Relaxed structures from a DFT study of interstitial O near the interface of ZrO2/SiO2 on Si(001)

They can include metastable forms and reference structures, such as a clean host or a free molecule. Learned potentials proposed many of the starting structures, and made any amorphous part.

A periodic cell (H8O261Si244Zr66, charge -2), relaxed in HSE06:
579
Lattice="10.8885 10.8885 0 -10.8885 10.8885 0 1.0815 -0.3679 38.1182" pbc="T T T"
O -7.864 8.275 -0.003
O -2.568 8.098 0.237
O -8.022 13.616 0.202
O 2.863 13.611 0.211
Si -1.431 9.257 0.263
Si -6.841 14.736 0.314
Si 4.046 14.728 0.308
O -2.565 18.992 0.276
Si -1.416 20.138 0.302
Si 1.604 1.729 0.433
Si 1.998 7.043 0.38
Si 4.111 9.374 0.449
Si 1.61 12.6 0.447
Si 2.024 17.935 0.381
Si -3.697 6.965 0.501
Si -6.773 9.397 0.459
Si -3.385 12.654 0.549
Si -3.68 17.845 0.536
Si -1.709 3.567 0.642
Si 7.516 12.67 0.588
Si -1.712 14.442 0.629
Si 0.241 8.143 1.554
Si -8.059 10.944 1.648
Si 2.838 10.929 1.647
Si 0.256 19.016 1.569
Si 3.024 5.456 1.731
Si -2.409 10.894 1.72
Si 8.487 10.895 1.74
Si -5.203 13.649 1.668
Si 5.681 13.653 1.679
Si 3.034 16.341 1.732
Si -2.588 5.38 1.814
Si -5.251 8.187 1.771
Si 5.636 8.181 1.776
Si -2.571 16.251 1.829
Si 0.104 2.753 1.874
Si 0.101 13.635 1.869
Si -1.106 6.79 3.004
Si -9.358 9.524 3.017
Si 1.525 9.523 3.012
Si -6.613 12.264 2.998
Si 4.277 12.257 2.999
Si -1.095 17.666 3.017
Si 1.561 4.153 3.083
Si -6.549 6.794 3.145
Si 4.334 6.792 3.146
Si -3.852 9.567 3.063
Si 7.035 9.564 3.069
Si 1.559 15.039 3.077
Si -1.103 1.286 3.212
Si -3.965 4.099 3.175
Si -1.111 12.17 3.202
Si -3.962 14.976 3.176
Si 0.208 5.484 4.45
Si -7.977 8.184 4.405
Si -2.484 8.159 4.384
Si 2.905 8.184 4.401
Si -5.258 10.909 4.401
Si 5.63 10.907 4.405
Si -7.959 13.624 4.395
Si 2.926 13.62 4.388
Si -2.482 19.041 4.386
Si -2.54 2.703 4.453
Si -10.633 10.826 4.512
Si 0.252 10.827 4.505
Si -2.54 13.583 4.455
Si -5.249 16.342 4.547
Si 0.216 16.363 4.459
Si -5.249 5.458 4.551
Si -1.159 4.089 5.785
Si 4.249 4.076 5.822
Si -3.835 6.829 5.815
Si 1.561 6.841 5.793
Si -6.604 9.538 5.777
Si -1.154 9.492 5.808
Si 4.279 9.536 5.775
Si -3.909 12.244 5.799
Si 6.979 12.247 5.795
Si -9.284 12.253 5.8
Si 1.6 12.253 5.796
Si -1.158 14.969 5.789
Si 4.245 14.963 5.815
Si -3.836 17.713 5.814
Si 1.566 17.725 5.796
Si -1.156 20.377 5.811
Si 0.208 2.724 7.141
Si 2.904 5.47 7.148
Si 5.654 8.182 7.147
Si -2.525 10.879 7.129
Si 8.357 10.879 7.126
Si 0.21 13.607 7.146
Si -2.502 5.444 7.176
Si -5.229 8.184 7.151
Si 0.202 8.155 7.179
Si -7.94 10.901 7.175
Si 2.944 10.9 7.171
Si -5.254 13.611 7.158
Si 5.629 13.611 7.151
Si -2.501 16.328 7.177
Si 2.907 16.353 7.151
Si 0.202 19.037 7.18
Si -1.181 1.359 8.483
Si -3.901 4.078 8.505
Si 1.551 4.115 8.498
Si -6.598 6.804 8.504
Si -1.151 6.805 8.547
Si 4.286 6.807 8.505
Si -9.322 9.522 8.51
Si -3.86 9.539 8.513
Si 1.564 9.528 8.514
Si 7.015 9.542 8.511
Si -1.177 12.245 8.493
Si -6.58 12.262 8.54
Si 4.304 12.261 8.535
Si -3.893 14.966 8.516
Si 1.556 14.995 8.503
Si -1.153 17.688 8.551
Si 2.943 2.787 9.844
Si 0.163 10.866 9.849
Si 11.048 10.863 9.832
Si -5.247 5.441 9.876
Si 0.2 5.441 9.896
Si 5.639 5.443 9.875
Si -7.94 8.175 9.873
Si -2.525 8.171 9.895
Si 2.943 8.179 9.874
Si 8.352 8.173 9.887
Si -5.193 10.904 9.878
Si 5.679 10.905 9.883
Si -2.542 13.593 9.875
Si 8.332 13.591 9.86
Si 2.946 13.665 9.853
Si 0.205 16.322 9.897
Si 1.548 1.381 11.069
Si 1.555 12.266 11.095
Si -1.225 4.088 11.196
Si -3.905 6.81 11.233
Si 1.574 6.819 11.231
Si 6.973 6.818 11.235
Si -6.527 9.525 11.206
Si 4.341 9.53 11.22
Si -1.204 14.972 11.218
Si 1.58 17.699 11.229
Si 4.302 4.107 11.283
Si -1.189 9.534 11.283
Si 9.691 9.536 11.266
Si -3.869 12.241 11.3
Si 7.01 12.243 11.296
Si 4.308 14.988 11.285
Si 0.144 2.651 12.419
Si -7.914 10.984 12.381
Si 2.953 10.969 12.428
Si 0.176 13.547 12.462
Si -2.563 5.458 12.594
Si 2.95 5.517 12.622
Si 0.21 8.168 12.599
Si -2.558 16.36 12.584
Si 2.96 16.398 12.624
Si 0.205 19.057 12.573
Si -5.204 8.171 12.652
Si 5.662 8.173 12.659
Si -2.566 10.846 12.714
Si 8.311 10.842 12.701
Si -5.226 13.615 12.663
Si 5.666 13.617 12.677
Si 1.497 4.036 13.688
Si -9.217 9.609 13.694
Si 1.531 14.937 13.747
Si 1.651 9.602 13.773
Si -1.171 6.813 13.95
Si -6.628 12.205 13.936
Si -1.113 12.212 13.94
Si 4.264 12.207 13.948
Si 9.756 12.218 13.917
Si -1.172 17.718 13.947
Si -3.892 15.016 14.018
Si 6.999 15.008 14.05
Si -6.63 6.903 14.065
Si 4.225 6.923 14.084
Si -3.887 9.474 14.173
Si 6.991 9.476 14.166
Si 0.54 0.176 15.098
Si 2.58 2.518 15.054
Si 0.031 5.168 15.074
Si 2.617 13.409 15.114
Si 0.028 16.081 15.084
Si -2.186 2.957 15.22
Si -7.622 8.769 15.176
Si -5.808 10.398 15.229
Si 5.093 10.411 15.245
Si 0.541 11.073 15.19
Si -2.185 13.864 15.182
Si 5.833 5.751 15.328
Si 3.266 8.798 15.26
Si -5.039 5.753 15.369
Si -2.647 7.843 15.503
Si 8.22 7.845 15.496
O 1.537 1.375 15.586
O 1.547 12.283 15.605
O -1.061 4.072 15.664
O -1.074 14.983 15.653
O -3.832 6.766 15.784
O 7.041 6.757 15.752
H 0.829 5.783 16.154
H 0.788 16.71 16.184
O 2.975 3.399 16.357
O 0.237 21.059 16.435
O -2.753 13.099 16.499
O 3.044 14.172 16.474
O 0.305 10.272 16.597
H -5.546 10.818 16.634
H 5.381 10.84 16.642
O 8.147 13.093 16.553
O 2.451 19.511 16.613
O 5.131 5.364 16.736
O 2.506 8.731 16.738
O 5.154 16.264 16.785
O -1.973 8.095 16.98
O -2.041 18.974 16.996
Si 1.221 20.21 17.429
Si 1.282 9.414 17.595
Si 2.551 3.414 17.921
O -0.83 5.939 18.019
Si -3.03 13.59 18.019
Si 2.554 14.287 18.019
O -4.422 14.412 17.955
O 6.447 14.387 17.994
O -0.926 16.804 18.045
O 1.055 4.034 18.11
Si 7.864 13.606 18.071
O 1.046 14.927 18.066
O 0.321 19.088 18.143
Si 5.308 4.627 18.159
Si -1.087 7.522 18.238
O 0.347 8.268 18.233
Si 5.315 15.522 18.212
Si -1.134 18.397 18.232
O 2.595 1.894 18.417
O -1.673 3.521 18.49
O -9.047 10.285 18.544
O -1.666 14.35 18.478
O 3.811 4.176 18.617
Si -0.4 4.525 18.701
O 2.552 12.836 18.69
O 3.808 15.104 18.671
Si -0.413 15.388 18.674
O 1.915 10.32 18.767
O -3.384 12.333 18.931
O 7.569 12.38 19.047
O 5.898 5.574 19.32
O -4.946 5.555 19.379
Si -8.907 11.655 19.375
O -1.84 7.743 19.668
Si 1.993 11.681 19.665
O -1.808 18.728 19.685
O 0.523 1.332 19.847
O -4.273 10.092 20.003
O 6.677 10.128 20.066
O 0.487 12.131 20.081
O -0.178 15.588 20.24
O -0.208 4.727 20.276
Si -3.418 11.439 20.268
Si 7.58 11.459 20.37
O 9.172 11.15 20.612
O -1.851 11.151 20.598
O -7.976 11.413 20.65
Si -4.523 16.138 20.846
Si -4.521 5.205 20.918
O 2.894 11.518 20.979
Si -0.423 1.064 21.123
O -3.079 4.528 21.142
O -3.073 15.491 21.077
Si -0.597 11.915 21.243
Si -1.633 7.984 21.276
Zr -4.91 8.768 21.342
Si -1.686 18.95 21.297
Zr 5.932 8.881 21.402
O 6.348 6.728 21.511
O -5.588 15.093 21.511
O 5.249 15.087 21.538
O -4.528 6.669 21.613
O -6.805 8.3 21.602
O -0.443 8.946 21.594
O -3.97 12.199 21.583
O 7.083 12.134 21.731
O 3.242 5.752 21.802
O 3.242 16.739 21.757
O -0.576 19.943 21.775
Zr -1.206 4.493 21.921
O 4.093 8.248 21.878
Zr -1.194 15.358 21.87
O -0.824 2.401 21.995
O -0.98 13.305 22.043
O 2.909 3.13 22.128
O -1.516 6.59 22.148
O -2.968 8.544 22.058
O 7.831 8.617 22.065
O -1.546 17.526 22.104
O 0.494 0.362 22.285
Si 3.909 4.363 22.279
O 1.541 7.677 22.279
O 2.851 14.118 22.301
Si 3.874 15.362 22.317
O 1.571 18.697 22.262
Si 3.073 18.219 22.409
Si 3.018 7.2 22.471
O -0.008 11.152 22.54
Zr -8.131 11.943 22.545
O 5.281 10.375 22.652
O -5.097 9.986 22.856
Zr 3.185 11.979 22.915
Zr 0.686 9.228 23.228
O 0.359 15.654 23.182
O 0.357 4.781 23.271
Zr 0.704 20.184 23.254
Zr 7.56 6.755 23.369
O 2.565 9.984 23.408
Zr -3.32 6.794 23.476
O -8.275 10.064 23.502
Zr -4.262 11.806 23.491
Zr 6.518 11.83 23.635
O -6.437 11.93 23.611
O 4.888 12.919 23.679
O 1.523 1.969 23.839
O 1.574 12.699 23.806
O 3.88 4.504 23.947
O -4.459 5.173 23.9
O 3.824 15.626 23.95
O -2.065 15.799 23.928
O -4.452 16.073 23.902
O -2.069 4.94 24.038
Zr -0.477 1.653 24.136
O 3.365 7.205 24.123
O 5.861 7.727 24.068
O 8.37 12.994 24.097
O 3.438 18.282 24.051
Zr -0.465 12.411 24.208
Zr 1.872 14.729 24.245
Zr 1.838 3.91 24.325
O -4.912 7.752 24.315
Zr 4.416 9.273 24.259
O -2.5 12.768 24.34
O -4.859 13.499 24.333
Zr -6.457 9.686 24.463
Zr -0.459 16.973 24.694
O 0.582 7.84 24.781
O 10.668 10.707 24.816
O -2.143 18.411 24.784
O 0.552 18.828 24.8
Zr -0.498 6.054 24.869
O 6.241 10.188 24.935
O -0.235 10.584 24.946
O -2.117 7.502 24.956
Zr 5.028 5.997 25.106
Zr -3.4 14.643 25.053
Zr 7.454 14.61 25.095
Zr 5.018 16.976 25.097
O 3.742 11.255 25.235
O -4.648 10.696 25.319
O 0.155 13.991 25.399
O 1.397 16.454 25.358
O 0.097 3.1 25.457
O 1.37 5.504 25.576
O 6.543 12.599 25.672
Zr -6.381 13.113 25.665
O -7.147 11.177 25.814
O 2.724 3.016 26.005
O 2.735 13.923 25.985
O 5.567 14.988 25.968
O 3.696 8.749 26.126
Zr 2.118 18.233 26.071
Zr 2.121 7.329 26.162
O -7.15 8.742 26.192
Zr 4.601 13.163 26.169
O -5.28 15.066 26.153
O 6.721 6.404 26.383
O -4.136 6.171 26.45
O 8.642 9.805 26.52
O -1.133 16.884 26.539
O 3.728 6.057 26.637
O -1.073 5.972 26.739
O 3.678 16.983 26.657
Zr 8.363 7.672 26.831
Zr 6.826 10.661 26.821
O -2.385 9.778 26.857
O -2.894 3.672 26.995
Zr -2.62 7.559 26.974
O 1.256 9.12 27.037
Zr -0.453 10.386 26.982
Zr 3.025 10.446 27.031
Zr 10.561 10.381 26.965
O -2.978 14.513 27.032
O 1.509 0.722 27.131
O 1.501 11.68 27.056
O 1.374 19.965 27.139
O -0.912 1.421 27.179
O -0.942 12.34 27.16
Zr 1.007 2.65 27.335
Zr -4.262 10.541 27.303
Zr 1.016 13.619 27.285
Zr -7.836 10.263 27.425
O -5.574 12.437 27.359
O 4.815 11.489 27.53
O -4.401 8.543 27.695
O 6.588 8.862 27.723
Zr -4.3 15.95 27.942
O 1.285 17.423 27.921
Zr 6.47 15.652 27.957
O -0.87 18.937 28.017
O 5.092 13.987 28.144
O 1.887 6.868 28.202
O -0.912 7.927 28.177
O 7.368 11.902 28.335
O -0.464 14.809 28.29
O -0.469 3.886 28.356
O 2.351 3.742 28.48
Zr 8.904 13.35 28.51
Zr -1.952 13.382 28.537
O 2.334 14.695 28.457
O -2.728 17.123 28.546
O -3.527 11.897 28.649
O 4.976 3.98 28.731
Zr 3.42 5.519 28.66
O -2.84 6.041 28.672
Zr 3.098 16.677 28.678
Zr -0.73 16.81 28.658
O -6.087 10.149 28.773
Zr -0.915 5.829 28.88
O 5.228 6.538 28.94
O 2.83 9.637 29.018
O 10.536 10.307 29.034
O 5.174 16.938 28.983
Zr 0.853 8.501 29.135
O -0.244 10.342 29.069
O 3.161 18.715 29.059
Zr 0.906 19.369 29.191
Zr -5.539 8.079 29.343
Zr -5.169 13.116 29.261
O -8.663 10.263 29.388
Zr 5.699 12.542 29.405
O 0.943 12.791 29.528
O 0.942 1.924 29.569
Zr 5.832 8.388 29.561
O 7.271 14.274 29.552
O -3.5 14.436 29.562
O 5.438 10.473 29.939
O 3.748 12.357 30.049
O -6.933 12.456 30.055
O 0.184 6.943 30.278
Zr 2.408 13.875 30.335
O 0.146 17.829 30.256
Zr 2.404 2.981 30.386
O -3.843 8.229 30.39
O 9.265 12.743 30.42
O 2.885 5.131 30.539
O -1.564 12.792 30.456
O 2.842 16.002 30.538
O 7.411 8.181 30.604
Zr 3.55 10.329 30.7
Zr -7.3 10.501 30.677
Zr 10.93 11.342 30.711
Zr 0.016 11.411 30.759
O -1.326 4.617 30.954
O -1.273 15.479 31
O 4.437 8.482 31.098
O 0.999 9.357 31.05
O 0.735 20.208 31.137
O -6.281 8.832 31.165
O 5.886 13.331 31.441
O -4.969 13.501 31.45
Zr 7.939 14.123 31.535
Zr -2.892 14.192 31.587
O 2.046 0.933 31.76
O 1.972 11.741 31.803
O 1.097 3.726 31.857
Si -3.306 8.468 31.879
O 1.148 14.523 31.887
O -1.794 7.974 32.088
Si -0.287 4.505 32.169
Si 7.727 8.416 32.163
O 3.607 14.317 32.199
Si -0.214 15.338 32.18
O 3.551 3.427 32.259
O -3.797 4.931 32.258
Zr 0.188 7.901 32.257
O -3.479 10.023 32.329
O -3.749 15.879 32.312
O -1.017 10.943 32.436
O 2.487 18.144 32.39
Zr 0.236 18.725 32.354
O 2.415 7.234 32.458
O 7.546 9.98 32.499
O 9.954 11.062 32.476
O -1.737 18.691 32.486
Zr 2.522 5.224 32.635
Zr 2.609 16.098 32.629
Si -6.001 13.546 32.696
Si 4.874 13.487 32.7
O 0.316 5.858 32.797
O -3.014 12.633 32.809
O 7.868 12.631 32.835
O 0.441 16.675 32.799
O -4.346 7.626 32.893
O -7.73 9.902 32.917
O 3.23 9.862 32.918
O 6.517 7.638 33.007
Si -2.504 11.128 33.036
Zr -6.793 8.044 33.121
Zr 4.077 7.976 33.149
Si 8.482 11.173 33.106
O 4.257 12.047 33.136
O -6.575 12.054 33.073
O 4.764 16.887 33.108
Si -4.477 5.987 33.236
O 4.767 5.967 33.175
Si -8.101 11.439 33.178
Si 2.762 11.384 33.19
O -1.045 3.605 33.317
Si 6.409 5.979 33.317
O -1.011 14.466 33.333
O 0.21 8.708 34.09
O -5.425 14.233 34.065
O 5.454 14.204 34.053
O 0.306 19.586 34.158
O 1.94 0.884 34.476
O 1.931 11.683 34.512
O 2.421 5.232 34.606
O 2.498 16.13 34.604
O -3.703 5.872 34.677
O -2.696 10.919 34.666
O 8.317 10.977 34.734
O -3.688 16.75 34.746
Si -0.873 3.465 34.957
O 3.418 7.641 35.029
Si -0.855 14.301 34.967
O 3.462 18.553 35.002
O 0.65 2.937 35.354
O 0.668 13.777 35.363
O -1.273 4.923 35.524
O -1.656 7.469 35.454
Si -0.163 8.141 35.535
O -2.024 13.32 35.462
O 8.841 13.403 35.496
O -1.586 18.311 35.507
O 3.519 2.564 35.568
Si 2.433 6.485 35.619
O 3.52 13.405 35.571
Si -5.745 13.698 35.574
Si 5.143 13.671 35.566
O -1.267 15.749 35.552
Si 2.506 17.379 35.617
Si -0.102 19.004 35.586
Si 1.984 1.999 35.651
Si -2.429 6.067 35.664
Si -3.06 12.093 35.712
Si 7.856 12.138 35.749
O -4.661 12.474 35.718
O 6.243 12.461 35.718
Si 1.992 12.825 35.661
Si -2.39 16.924 35.705
O 0.929 7.016 35.916
O 0.998 17.882 35.958
O -0.11 9.218 36.793
O -5.423 14.681 36.843
O 5.459 14.66 36.834
O -0.07 20.086 36.836
O 1.901 1.259 37.099
O 2.843 5.908 37.093
O 1.909 12.103 37.117
O 2.936 16.8 37.085
O -3.061 6.012 37.167
O -2.731 11.626 37.226
O -3.024 16.874 37.206
O 8.171 11.667 37.26
H -0.139 3.637 37.441
H -5.041 9.603 37.371
H 5.84 9.583 37.361
H -0.131 14.529 37.439
O 4.105 7.879 38.102
